Relaxed surfaces of CdAsP (P41212)

Miller indices refer to the conventional cell with roughly a = 5.4 Å, c = 20.3 Å. A slab's termination, or an adsorbate's site, needn't be the most stable one. Unless it was free, the lattice is the bulk crystal's, which may come from another functional.

A (112) slab (24 As, 24 Cd and 24 P atoms), relaxed in r2SCAN+rVV10:
72
Lattice="7.7126 0 0 0 21.5217 0 0 0 23.9586" pbc="T T F"
As 3.644 14.811 7.116
As 0.083 14.845 7.393
As 0 4.253 7.602
P 3.531 10.748 7.641
P 4.145 21.268 7.563
As 3.755 4.186 7.801
P 1.967 5.362 7.861
Cd 5.646 16.225 8.018
P 5.902 8.072 8.212
Cd 6.335 0.604 8.333
P 1.989 15.695 8.365
Cd 1.292 11.333 8.536
Cd 2.943 1.737 8.561
Cd 4.705 12.755 8.683
Cd 1.882 18.16 8.653
P 0.381 2.326 8.806
P 7.281 13.131 8.876
Cd 5.777 5.638 8.963
As 4.108 9.154 9.19
As 7.55 19.714 9.217
As 0.007 9.007 9.27
As 3.862 19.756 9.26
Cd 2.087 7.396 9.419
P 5.71 18.354 9.367
Cd 2.007 15.425 10.944
As 3.855 2.758 11.041
As 7.602 2.816 11.05
P 5.737 4.14 11.117
As 0.042 13.646 11.072
As 4.034 13.678 11.14
P 7.374 9.41 11.511
P 0.38 20.202 11.457
Cd 2.898 20.601 11.637
Cd 4.852 9.807 11.697
Cd 5.761 17.157 11.672
P 2.036 6.581 11.906
P 5.893 14.646 12.053
Cd 6.754 0.626 12.322
Cd 1.905 4.069 12.287
Cd 0.996 11.42 12.262
P 3.518 11.817 12.448
P 4.236 1.025 12.502
As 0.178 7.548 12.818
P 1.881 17.087 12.841
As 3.899 7.581 12.886
As 3.745 18.41 12.908
As 7.711 18.468 12.917
Cd 5.864 5.801 13.014
Cd 5.943 13.831 14.539
P 1.854 2.872 14.592
As 0.006 1.471 14.699
As 3.694 1.513 14.742
As 3.863 12.22 14.688
As 0.252 12.073 14.769
Cd 1.921 15.588 14.996
P 3.425 8.096 15.082
P 4.237 18.901 15.152
Cd 5.738 3.067 15.306
Cd 0.849 8.472 15.276
Cd 5.149 9.894 15.423
Cd 6.799 19.49 15.398
P 5.845 5.532 15.593
Cd 2.479 20.622 15.625
P 2.046 13.154 15.747
Cd 1.79 5.002 15.941
P 5.823 15.865 16.098
As 7.611 17.041 16.157
P 7.387 10.479 16.317
As 3.856 16.974 16.357
P 0.289 21.48 16.396
As 3.939 6.382 16.566
As 7.501 6.416 16.843

A (103) slab (24 As, 24 Cd and 24 P atoms), relaxed in r2SCAN+rVV10:
72
Lattice="5.4537 0 0 0 25.911 0 0 0 26.8503" pbc="T T F"
As 2.343 4.681 6.755
As 2.884 22.899 7.481
Cd 3.427 2.556 7.695
P 1.666 20.969 7.754
Cd 4.344 5.983 7.961
P 3.846 8.501 8.19
As 0.271 9.897 8.273
Cd 1.041 24.512 8.533
P 1.055 4.733 8.699
P 1.753 1.005 8.973
Cd 4.514 12.025 8.973
Cd 3.399 19.618 8.95
As 0.145 2.624 9.167
P 4.455 23.14 9.252
As 2.617 15.953 9.455
As 0.073 21.113 9.511
As 2.95 8.258 10.282
P 3.397 13.83 10.273
P 1.18 9.798 10.428
P 3.921 17.562 10.415
Cd 2.087 5.738 10.768
As 2.722 0.728 11.101
Cd 0.604 16.29 11.19
Cd 1.825 12.062 11.323
Cd 3.522 24.101 11.396
Cd 4.762 2.453 11.699
As 5.223 13.842 11.664
Cd 4.836 8.908 12.038
Cd 0.803 20.973 12.032
As 2.856 18.829 12.206
P 3.898 4.754 12.329
As 0.139 6.356 12.496
P 1.101 0.893 12.72
P 1.726 23.13 12.994
As 0.077 24.728 13.043
P 1.848 17.095 13.332
P 4.575 19.683 13.518
As 2.804 12.05 13.808
P 4.453 13.647 13.856
P 3.828 9.973 14.131
As 2.866 4.51 14.354
P 1.171 6.112 14.521
As 0.13 17.948 14.645
Cd 2.11 1.958 14.812
Cd 3.53 15.804 14.819
Cd 2.035 8.413 15.151
As 2.496 22.936 15.186
Cd 0.795 12.676 15.455
Cd 4.552 24.716 15.527
As 5.448 10.138 15.749
Cd 3.331 20.487 15.66
Cd 4.814 5.129 16.083
P 3.907 1.068 16.422
P 1.194 19.216 16.435
As 0.223 2.608 16.569
P 0.67 22.947 16.578
As 2.8 15.664 17.339
As 5.343 20.825 17.395
P 1.728 13.638 17.598
As 2.872 8.242 17.683
P 4.479 9.861 17.877
Cd 0.672 17.159 17.9
Cd 1.787 24.752 17.877
P 3.782 6.134 18.151
Cd 3.768 12.265 18.317
As 2.998 0.969 18.577
P 1.119 2.365 18.66
Cd 1.617 4.883 18.889
P 4.393 15.808 19.096
Cd 0.7 8.311 19.156
As 0.157 13.878 19.369
As 5.07 6.185 20.096

A (103) slab (40 As, 40 Cd and 40 P atoms), relaxed in r2SCAN+rVV10:
120
Lattice="5.4537 0 0 0 25.911 0 0 0 35.3082" pbc="T T F"
As 2.341 4.511 6.85
As 2.787 22.993 7.753
Cd 3.444 2.444 7.892
Cd 4.355 5.864 7.975
P 1.541 21.083 8.011
P 3.81 8.37 8.057
As 0.236 9.759 8.087
Cd 4.502 11.942 8.685
P 1.063 4.673 8.795
Cd 0.929 24.549 8.821
Cd 3.336 19.736 9.073
P 1.762 0.983 9.247
As 2.622 16.002 9.17
As 0.152 2.598 9.373
P 4.347 23.213 9.539
As 5.443 21.201 9.81
P 3.368 13.81 9.89
As 2.932 8.197 10.166
P 1.156 9.729 10.236
P 3.834 17.564 10.288
Cd 2.106 5.707 10.841
Cd 0.551 16.287 10.844
Cd 1.826 12.039 10.958
As 5.205 13.792 11.267
As 2.737 0.749 11.371
Cd 3.533 24.124 11.748
Cd 4.768 2.475 11.907
Cd 4.831 8.899 11.884
As 2.745 18.904 12.173
Cd 0.697 21.019 12.377
P 3.905 4.793 12.464
As 0.151 6.391 12.543
P 1.104 0.944 12.964
P 1.657 17.077 12.999
P 4.399 13.586 13.438
P 1.749 23.164 13.358
As 0.112 24.781 13.389
As 2.773 11.986 13.459
P 4.436 19.543 13.693
P 3.8 9.944 13.963
Cd 3.517 15.8 14.175
As 2.872 4.636 14.502
As 5.431 17.647 14.488
P 1.164 6.229 14.584
Cd 2.127 2.087 14.984
Cd 0.749 12.717 15.011
Cd 2.036 8.517 15.159
As 5.437 10.225 15.543
As 2.72 23.084 15.487
Cd 3.54 20.583 15.891
Cd 4.75 24.837 15.94
Cd 4.806 5.379 16.198
P 3.934 1.236 16.609
As 0.171 2.848 16.659
As 2.62 15.783 16.666
P 1.612 13.787 17.111
Cd 0.673 17.561 17.105
P 1.086 23.368 17.068
P 1.772 19.753 17.625
As 0.097 21.313 17.572
As 2.824 8.577 17.737
P 4.498 10.137 17.684
P 3.813 6.522 18.24
Cd 3.4 12.329 18.203
P 4.339 16.103 18.197
As 2.898 1.131 18.649
As 5.347 14.107 18.642
P 1.207 2.743 18.699
Cd 2.079 24.511 19.11
Cd 2.023 5.053 19.368
Cd 0.814 9.307 19.417
As 5.447 6.806 19.822
As 2.711 19.665 19.765
Cd 4.763 21.373 20.149
Cd 4.853 1.892 20.324
Cd 3.476 17.173 20.297
P 3.891 23.661 20.724
As 2.704 12.243 20.821
As 0.145 25.254 20.806
Cd 0.79 14.09 21.133
P 1.073 19.946 21.345
P 1.71 10.347 21.615
As 0.047 17.904 21.85
As 2.839 5.109 21.919
P 1.672 16.304 21.871
P 4.476 6.726 21.951
P 3.83 3.035 22.344
P 4.384 12.814 22.309
As 2.878 23.499 22.765
P 1.178 25.097 22.844
Cd 3.424 8.871 22.931
As 0.018 10.986 23.135
Cd 2.041 1.504 23.401
Cd 2.104 20.991 23.424
Cd 0.806 5.766 23.56
As 0.01 3.23 23.938
As 2.478 16.098 24.041
Cd 4.552 17.852 24.351
Cd 3.277 13.603 24.464
Cd 4.832 24.183 24.468
P 1.107 12.326 25.021
P 3.883 20.161 25.072
As 0.205 21.693 25.142
P 0.641 16.08 25.418
As 2.716 8.689 25.498
P 1.621 6.677 25.77
As 2.879 1.381 25.936
P 4.489 2.996 26.061
As 5.349 13.888 26.139
Cd 0.609 10.154 26.236
Cd 3.655 5.341 26.488
P 3.79 25.217 26.514
Cd 1.775 17.948 26.623
As 2.962 20.131 27.221
P 4.267 8.807 27.297
P 1.083 21.52 27.251
Cd 1.628 24.026 27.333
Cd 0.717 1.535 27.416
As 0.06 6.897 27.555
As 5.068 25.379 28.459

A (101) slab (16 As, 16 Cd and 16 P atoms), relaxed in r2SCAN+rVV10:
48
Lattice="5.4537 0 0 0 20.8192 0 0 0 24.6878" pbc="T T F"
As 0.239 7.609 7.254
P 1.656 6.065 7.932
Cd 1.49 9.884 7.955
P 3.265 16.661 8.051
As 5.278 12.003 8.237
As 2.923 1.691 8.266
Cd 1.087 3.615 8.534
Cd 1.782 18.61 8.709
P 3.704 10.492 9.147
As 5.106 16.977 9.321
P 1.81 0.179 9.594
Cd 1.88 15.158 9.623
Cd 4.65 8.191 9.732
P 4.453 2.694 9.774
As 2.594 6.429 9.996
P 0.938 12.802 10.102
As 0.084 1.047 10.943
As 2.63 11.38 10.957
Cd 3.544 20.126 11.308
P 1.024 7.429 11.352
P 4.42 17.737 11.418
Cd 3.538 4.372 11.469
Cd 4.685 12.733 12.002
As 2.736 16.286 12.033
As 0.009 5.809 12.654
Cd 1.959 9.362 12.686
Cd 0.811 17.723 13.219
P 1.693 4.358 13.27
P 3.751 14.666 13.336
Cd 0.817 1.969 13.38
As 2.811 0.229 13.745
As 5.356 10.715 13.731
P 3.665 9.293 14.586
As 5.321 15.667 14.692
P 1.726 19.401 14.914
Cd 1.924 13.904 14.956
P 4.537 1.097 15.094
Cd 4.606 6.937 15.065
As 2.379 5.118 15.367
P 0.977 11.604 15.54
Cd 4.509 3.486 15.979
Cd 3.813 18.48 16.154
As 0.196 20.405 16.422
As 2.551 10.093 16.451
P 0.538 5.434 16.637
Cd 4.217 12.211 16.732
P 4.383 16.03 16.756
As 2.965 14.487 17.434

A (001) slab (8 As, 8 Cd and 8 P atoms), relaxed in r2SCAN+rVV10:
24
Lattice="5.4537 0 0 0 5.4537 0 0 0 32.7067" pbc="T T F"
P 4.19 3.925 7.367
Cd 0.478 2.112 7.651
As 2.725 2.799 8.819
As 5.3 5.316 8.802
P 1.604 4.377 10.047
Cd 3.383 0.722 10.458
Cd 0.786 3.354 12.208
P 4.443 1.555 12.598
As 2.809 2.584 13.823
As 5.434 5.308 13.857
P 3.801 4.28 15.082
Cd 2.008 0.628 15.467
Cd 4.825 3.446 17.24
P 1.174 1.653 17.624
As 0.145 0.019 18.85
As 2.87 2.645 18.884
P 3.899 1.01 20.108
Cd 2.1 4.667 20.498
Cd 4.731 2.07 22.249
P 1.077 3.849 22.659
As 0.138 0.154 23.905
As 2.655 2.729 23.888
Cd 3.342 4.976 25.056
P 1.529 1.264 25.34

A (113) slab (32 As, 32 Cd and 32 P atoms), relaxed in r2SCAN+rVV10 with the first 36 atoms held:
96
Lattice="7.7126 0 0 3.8563 23.1849 0 0 0 27.3463" pbc="T T F"
P 9.561 18.325 11.365
As 3.737 19.593 11.598
As 7.663 19.669 11.562
Cd 2.921 0.276 11.731
P 0.381 0.605 11.939
P 3.476 9.031 12.34
Cd 5.721 3.626 12.441
P 5.864 6.15 12.376
As 3.906 13.35 12.373
Cd 8.648 9.376 12.521
As 7.832 13.357 12.458
Cd 5.848 15.189 12.491
Cd 1.992 5.156 13.322
Cd 4.791 10.97 13.292
As 3.976 6.988 13.355
As 7.763 6.995 13.44
P 9.72 14.195 13.437
Cd 9.577 16.719 13.372
P 7.332 11.315 13.472
P 4.237 19.74 13.874
Cd 6.778 20.07 14.082
As 7.593 0.753 14.215
As 3.806 0.676 14.251
P 5.705 2.021 14.448
P 5.705 16.4 14.707
As 3.806 17.745 14.904
As 7.593 17.668 14.94
Cd 10.634 21.536 15.073
P 8.093 21.866 15.281
P 2.008 4.226 15.718
P 7.332 7.106 15.682
As 7.763 11.426 15.715
Cd 1.864 1.702 15.783
As 3.976 11.433 15.799
Cd 9.705 13.265 15.833
Cd 4.791 7.452 15.863
As 3.769 4.571 7.622
As 7.541 4.376 7.873
P 5.874 19.953 7.967
As 3.836 20.897 8.01
P 5.772 5.577 8.077
As 7.756 21.279 8.129
Cd 2.676 0.424 8.239
Cd 6.525 1.965 8.401
P 4.087 23.061 8.367
P 4.055 2.506 8.581
P 7.339 10.927 8.703
As 7.478 15.147 8.714
P 2.016 8.222 8.846
As 3.993 15.121 8.931
Cd 1.863 5.708 9.211
Cd 5.067 11.365 9.603
Cd 9.541 16.433 9.687
Cd 8.54 12.852 9.883
Cd 5.903 7.289 10.008
As 7.907 9.101 9.959
As 3.841 8.947 10.066
P 3.419 13.2 10.121
P 5.837 15.948 10.066
Cd 5.752 18.497 10.088
P 8.072 21.639 10.447
Cd 10.614 22.014 10.674
As 7.647 2.609 10.905
As 3.706 2.68 10.889
P 1.828 3.95 11.136
Cd 5.838 3.349 16.594
Cd 8.699 9.013 16.594
As 7.861 5.09 16.734
P 5.865 12.362 16.745
As 3.868 5.108 16.806
P 3.503 9.39 16.843
Cd 5.62 14.953 16.869
P 8.152 17.804 17.228
Cd 3.055 18.125 17.537
As 3.864 21.857 17.603
As 7.578 21.93 17.58
P 1.861 0.064 17.763
P 9.557 14.686 17.928
Cd 6.422 19.425 18.013
As 7.638 15.898 18.394
Cd 5.738 0.187 18.461
As 3.731 15.741 18.577
Cd 5.985 10.902 18.816
P 4.173 19.998 18.872
P 5.869 2.589 19.059
P 3.424 5.239 19.066
As 3.847 9.415 19.122
Cd 9.551 12.48 19.054
As 7.98 9.261 19.182
Cd 8.53 5.554 19.333
Cd 1.829 1.998 19.395
Cd 5.203 6.943 19.594
As 3.985 3.278 20.197
P 2.025 10.339 20.248
As 7.533 3.232 20.46
P 7.42 7.497 20.55

A (111) slab (24 As, 24 Cd and 24 P atoms), relaxed in r2SCAN+rVV10 with the first 27 atoms held:
72
Lattice="7.7126 0 0 3.8563 20.459 0 0 0 25.5703" pbc="T T F"
P 5.705 20.183 10.806
P 3.476 12.444 10.977
Cd 8.648 12.83 11.035
Cd 4.791 14.588 11.243
P 7.332 14.973 11.301
P 1.849 7.235 11.472
As 7.663 5.899 11.725
As 3.737 5.96 11.666
P 5.864 9.733 11.952
As 3.976 10.846 12.604
P 4.237 1.881 12.715
As 7.763 10.88 12.681
Cd 6.778 2.261 12.804
Cd 5.721 7.369 12.838
Cd 9.705 17.588 12.895
Cd 1.992 9.103 13.17
Cd 5.721 19.322 13.228
Cd 2.921 3.971 13.262
P 8.093 4.35 13.35
As 7.763 15.811 13.384
As 3.976 15.845 13.462
P 5.864 16.957 14.114
As 3.806 0.332 14.34
As 7.593 0.271 14.399
P 9.561 19.456 14.593
P 7.332 11.718 14.764
Cd 4.791 12.103 14.822
P 7.296 12.892 6.93
P 3.457 15.68 7.381
Cd 5.076 13.763 7.626
Cd 8.917 14.627 7.585
As 3.76 6.595 7.93
P 5.632 7.9 7.886
P 2.042 10.532 7.939
As 7.444 6.833 8.309
P 7.993 2.386 8.621
As 7.908 11.637 8.782
As 3.853 11.584 8.867
Cd 1.938 8.254 9.065
Cd 2.444 3.344 9.313
Cd 6.83 4.482 9.445
Cd 5.94 9.986 9.37
As 3.824 16.405 9.5
As 7.874 16.399 9.518
P 4.246 5.046 9.562
Cd 5.851 18.035 9.612
Cd 9.594 20.01 10.082
P 9.685 17.547 10.305
As 3.679 1.099 10.549
As 7.723 1.139 10.54
Cd 8.76 13.748 14.931
P 3.527 14.243 15.085
P 5.748 6.519 15.244
As 3.868 5.182 15.477
As 7.587 5.18 15.507
P 2.062 9.302 15.72
Cd 1.883 6.841 15.872
Cd 5.732 8.838 16.228
P 0.354 1.256 16.469
As 7.891 10.326 16.543
Cd 2.902 1.866 16.559
Cd 6.301 3.001 16.708
As 3.754 10.421 16.75
Cd 5.811 16.745 16.713
As 7.946 15.221 17.021
Cd 9.595 18.794 17.125
As 3.868 15.013 17.212
P 4.112 3.914 17.372
P 9.714 16.281 17.584
As 7.387 20.058 17.842
P 5.621 18.886 18.126
As 11.505 20.271 18.208

A (111) slab (24 As, 24 Cd and 24 P atoms), relaxed in r2SCAN+rVV10 with the first 27 atoms held:
72
Lattice="7.7126 0 0 3.8563 20.459 0 0 0 25.5703" pbc="T T F"
P 5.705 20.183 10.806
P 3.476 12.444 10.977
Cd 8.648 12.83 11.035
Cd 4.791 14.588 11.243
P 7.332 14.973 11.301
P 1.849 7.235 11.472
As 7.663 5.899 11.725
As 3.737 5.96 11.666
P 5.864 9.733 11.952
As 3.976 10.846 12.604
P 4.237 1.881 12.715
As 7.763 10.88 12.681
Cd 6.778 2.261 12.804
Cd 5.721 7.369 12.838
Cd 9.705 17.588 12.895
Cd 1.992 9.103 13.17
Cd 5.721 19.322 13.228
Cd 2.921 3.971 13.262
P 8.093 4.35 13.35
As 7.763 15.811 13.384
As 3.976 15.845 13.462
P 5.864 16.957 14.114
As 3.806 0.332 14.34
As 7.593 0.271 14.399
P 9.561 19.456 14.593
P 7.332 11.718 14.764
Cd 4.791 12.103 14.822
P 7.309 12.941 6.955
P 3.489 15.757 7.345
Cd 5.069 13.807 7.621
Cd 8.987 14.645 7.562
As 3.786 6.627 7.95
P 5.679 7.894 7.938
P 2.047 10.54 7.94
As 7.489 6.793 8.262
P 7.994 2.387 8.627
As 7.912 11.647 8.772
As 3.854 11.627 8.854
Cd 1.927 8.265 9.066
Cd 2.446 3.347 9.314
Cd 6.827 4.482 9.44
Cd 5.917 10.018 9.368
As 3.829 16.403 9.503
As 7.878 16.395 9.516
P 4.247 5.05 9.562
Cd 5.851 18.032 9.619
Cd 9.592 20.009 10.083
P 9.687 17.548 10.306
As 7.724 1.139 10.542
As 3.678 1.101 10.55
Cd 8.757 13.751 14.934
P 3.526 14.242 15.084
P 5.746 6.519 15.242
As 3.867 5.183 15.481
As 7.587 5.182 15.507
P 2.066 9.308 15.723
Cd 1.883 6.845 15.867
Cd 5.744 8.841 16.219
P 0.361 1.256 16.468
Cd 2.908 1.87 16.55
As 7.893 10.331 16.548
Cd 6.308 3.002 16.708
Cd 5.819 16.728 16.713
As 3.76 10.415 16.751
As 7.941 15.195 17.044
Cd 9.597 18.801 17.126
As 3.862 15.018 17.209
P 4.118 3.915 17.373
P 9.705 16.285 17.567
As 7.438 20.107 17.909
P 5.676 18.907 18.06
As 3.827 20.251 18.194

A (104) slab (24 As, 24 Cd and 24 P atoms), relaxed in r2SCAN+rVV10:
72
Lattice="5.4537 0 0 0 29.6577 0 0 0 23.7435" pbc="T T F"
As 3.045 6.798 6.829
As 2.259 28.805 7.025
As 2.703 21.287 7.104
As 2.798 13.991 7.185
P 3.859 11.954 7.299
P 1.483 19.348 7.302
Cd 2.265 4.488 7.718
P 1.531 8.031 7.814
P 4.153 15.548 7.813
Cd 3.351 26.614 7.867
Cd 4.281 0.261 8.281
Cd 2.091 10.426 8.254
Cd 3.244 17.85 8.31
Cd 0.879 22.749 8.304
P 3.857 2.778 8.786
Cd 4.89 7.116 8.873
As 0.003 11.972 8.931
P 4.271 21.405 8.889
Cd 0.635 14.555 9.049
As 5.355 19.378 9.035
P 1.006 28.773 8.993
As 0.015 4.436 9.112
P 1.681 25.052 9.06
As 0.076 26.654 9.336
As 2.835 2.49 10.821
As 2.799 10.031 10.845
P 3.763 7.922 11.006
P 4.463 11.59 11.025
As 2.707 17.293 10.972
P 1.12 4.077 11.08
As 2.682 24.655 11.141
P 1.712 15.254 11.212
Cd 3.496 22.084 11.18
Cd 2.03 29.583 11.152
Cd 0.724 19.008 11.574
Cd 1.963 6.327 11.885
Cd 4.689 26.305 11.859
Cd 3.451 13.624 12.169
P 4.438 17.379 12.532
Cd 4.757 3.05 12.591
As 5.409 7.977 12.602
Cd 0.769 10.548 12.564
P 1.736 21.042 12.718
P 1.036 24.71 12.738
P 3.847 28.556 12.663
As 5.433 15.34 12.771
As 0.108 0.485 12.922
As 0.072 22.602 12.898
As 2.803 5.979 14.407
As 2.742 28.197 14.631
P 3.733 3.86 14.75
P 4.407 7.581 14.683
As 2.628 13.254 14.708
Cd 3.362 18.077 14.695
As 2.73 20.661 14.812
P 1.544 11.228 14.854
Cd 2.163 25.516 14.87
P 1.13 0.197 14.957
Cd 3.606 9.883 15.439
Cd 0.517 14.782 15.434
Cd 1.554 2.714 15.462
Cd 4.818 22.207 15.489
Cd 0.625 6.019 15.877
P 1.426 17.084 15.93
P 4.258 24.601 15.929
Cd 4.992 28.144 16.025
P 4.21 13.285 16.442
P 1.132 20.678 16.445
As 5.43 11.345 16.64
As 0.071 18.642 16.559
As 4.986 3.827 16.718
As 0.319 25.835 16.915

A (110) slab (24 As, 24 Cd and 24 P atoms), relaxed in r2SCAN+rVV10:
72
Lattice="7.7126 0 0 0 20.0922 0 0 0 26.7104" pbc="T T F"
As 3.876 7.358 7.618
P 5.731 8.705 7.602
P 1.982 11.387 7.602
As 3.836 12.734 7.618
As 7.491 7.522 7.835
As 0.221 12.57 7.835
Cd 1.926 8.961 8.418
Cd 5.786 11.132 8.418
P 0.31 3.337 9.17
P 7.403 16.755 9.17
Cd 6.79 5.509 9.501
Cd 0.923 14.583 9.501
P 4.247 6.188 9.561
P 3.466 13.904 9.561
Cd 2.436 4.478 9.655
Cd 5.276 15.614 9.655
P 1.89 8.746 11.007
P 5.822 11.346 11.007
Cd 5.758 0.956 11.236
Cd 1.955 19.136 11.236
As 0.025 2.612 11.342
As 7.688 17.48 11.342
As 3.723 2.605 11.358
As 0.004 7.419 11.428
As 3.756 7.502 11.446
As 3.957 12.59 11.446
As 7.708 12.674 11.428
As 3.99 17.487 11.358
P 1.893 1.385 11.972
P 5.819 18.707 11.972
Cd 5.777 9.086 12.177
Cd 1.936 11.006 12.177
P 4.276 3.768 13.322
Cd 6.8 4.159 13.301
Cd 0.912 15.934 13.301
P 3.436 16.324 13.322
Cd 2.944 5.887 13.409
P 0.42 6.278 13.389
P 7.293 13.814 13.389
Cd 4.769 14.205 13.409
Cd 1.921 0.96 14.533
Cd 5.792 19.132 14.533
P 5.75 8.661 14.738
P 1.963 11.431 14.738
As 7.612 2.544 15.265
As 3.861 2.627 15.282
As 0.101 17.548 15.265
As 3.852 17.465 15.282
As 3.881 7.434 15.369
As 7.579 7.441 15.352
As 0.134 12.651 15.352
As 3.832 12.658 15.369
Cd 1.901 9.09 15.474
Cd 5.811 11.002 15.474
P 5.747 1.3 15.703
P 1.966 18.793 15.703
P 0.39 3.858 17.15
Cd 6.293 5.568 17.056
Cd 1.42 14.525 17.056
P 7.322 16.234 17.15
Cd 2.934 4.537 17.21
Cd 4.779 15.555 17.21
P 4.166 6.709 17.54
P 3.546 13.383 17.54
Cd 5.783 1.086 18.293
Cd 1.93 19.007 18.293
As 3.635 2.524 18.875
As 4.078 17.568 18.875
P 1.874 1.341 19.109
As 0.02 2.688 19.093
As 7.693 17.404 19.093
P 5.838 18.751 19.109

A (223) slab (48 As, 48 Cd and 48 P atoms), relaxed in r2SCAN+rVV10 with the first 62 atoms held:
144
Lattice="7.7126 0 0 3.8563 41.8167 0 0 0 26.0277" pbc="T T F"
P 2.008 16.913 10.701
P 1.849 6.403 10.896
P 3.476 11.636 10.875
Cd 9.705 29.552 10.903
As 3.737 5.116 10.973
As 7.663 5.05 11.027
Cd 8.648 12.015 10.967
Cd 4.791 13.747 11.333
As 7.593 20.645 11.327
As 3.806 20.711 11.274
P 7.332 14.125 11.426
P 5.705 19.358 11.405
Cd 9.705 38.026 11.397
P 4.237 0.959 11.649
P 5.864 8.848 11.6
As 7.763 36.212 11.724
Cd 6.778 1.329 11.771
As 3.976 36.24 11.804
Cd 5.721 39.723 11.886
Cd 5.721 6.413 12.268
As 3.976 9.897 12.35
Cd 2.921 2.99 12.382
As 7.763 9.924 12.43
P 0.381 3.36 12.505
P 5.864 37.288 12.554
P 5.705 26.778 12.749
P 7.332 32.011 12.728
Cd 1.992 8.11 12.756
As 7.593 25.491 12.826
Cd 4.791 32.39 12.82
As 3.806 25.425 12.88
As 7.663 41.086 13.127
Cd 8.648 34.122 13.186
As 11.449 41.02 13.18
Cd 1.992 16.585 13.25
P 3.476 34.5 13.279
P 9.561 39.733 13.258
P 8.093 21.334 13.502
P 9.72 29.223 13.453
As 7.763 14.771 13.577
Cd 2.921 21.704 13.624
As 3.976 14.798 13.657
Cd 5.721 18.281 13.739
Cd 9.577 26.788 14.121
Cd 6.778 23.365 14.235
As 7.832 30.272 14.203
As 3.906 30.299 14.283
P 5.864 15.846 14.407
P 4.237 23.735 14.358
P 5.705 5.336 14.602
P 7.332 10.569 14.58
Cd 5.848 28.485 14.609
As 3.806 3.983 14.733
As 7.593 4.049 14.679
Cd 4.791 10.948 14.673
Cd 8.648 12.68 15.039
As 3.737 19.578 15.033
As 7.663 19.644 14.98
P 3.476 13.058 15.132
P 1.849 18.291 15.111
Cd 5.848 36.959 15.103
P 2.008 7.781 15.306
As 3.778 5.877 7.213
P 5.602 7.255 7.405
As 7.373 6.071 7.591
P 0.237 1.731 7.68
As 3.647 36.986 7.729
As 7.785 37.013 7.967
P 2.053 9.805 8.124
Cd 2.421 2.59 8.433
Cd 1.87 7.259 8.426
Cd 5.655 38.476 8.463
Cd 6.754 3.704 8.685
As 3.883 11.043 8.699
P 4.2 4.298 8.828
As 7.951 10.757 8.752
P 3.485 32.892 8.76
P 9.67 38.013 8.83
Cd 9.585 40.491 8.928
Cd 5.802 9.245 9.024
P 9.428 27.747 9.092
As 7.561 26.434 9.158
As 3.716 0.304 9.425
As 7.707 0.298 9.46
P 5.887 30.39 9.523
Cd 8.948 33.577 9.537
Cd 4.66 35.061 9.462
P 4.152 22.224 9.582
As 3.529 26.679 9.565
P 7.259 35.444 9.61
P 5.73 40.758 9.559
As 3.652 15.695 9.659
As 7.906 15.747 9.816
Cd 5.715 17.138 10.22
Cd 6.393 22.962 10.322
Cd 5.747 28.024 10.435
As 4.024 31.42 10.427
Cd 1.862 19.287 10.496
Cd 2.955 24.246 10.499
As 7.72 31.329 10.555
P 8.092 24.763 10.652
P 4.242 41.757 15.351
Cd 2.976 0.467 15.519
Cd 1.873 5.394 15.539
As 3.865 35.178 15.453
As 7.879 35.09 15.58
Cd 9.608 38.486 15.574
Cd 6.357 1.698 15.695
Cd 5.865 7.382 15.956
As 3.821 8.945 16.195
As 7.925 8.941 16.182
P 9.577 25.717 16.446
P 3.407 31.048 16.404
As 7.397 39.844 16.44
P 4.15 2.496 16.466
Cd 5.088 32.926 16.467
P 9.744 36.118 16.483
As 7.704 24.348 16.574
As 3.71 24.358 16.583
Cd 8.52 31.428 16.557
As 3.713 40.081 16.842
P 5.584 38.774 16.901
Cd 5.896 15.329 16.961
Cd 5.723 25.985 17.096
P 4.224 20.31 17.21
P 5.821 28.466 17.171
P 7.344 33.606 17.236
As 3.837 13.675 17.327
As 7.894 13.65 17.392
Cd 1.916 17.06 17.417
Cd 6.793 20.865 17.361
Cd 9.513 28.002 17.54
Cd 2.461 22.036 17.586
As 3.933 29.464 18.034
Cd 1.281 10.52 18.289
Cd 5.049 11.357 18.314
P 2.028 14.683 18.323
As 7.475 18.463 18.339
P 7.972 22.886 18.317
As 7.51 29.493 18.278
P 3.486 9.378 18.414
P 5.664 17.337 18.55
As 3.77 18.598 18.679
P 7.297 12.151 19.042
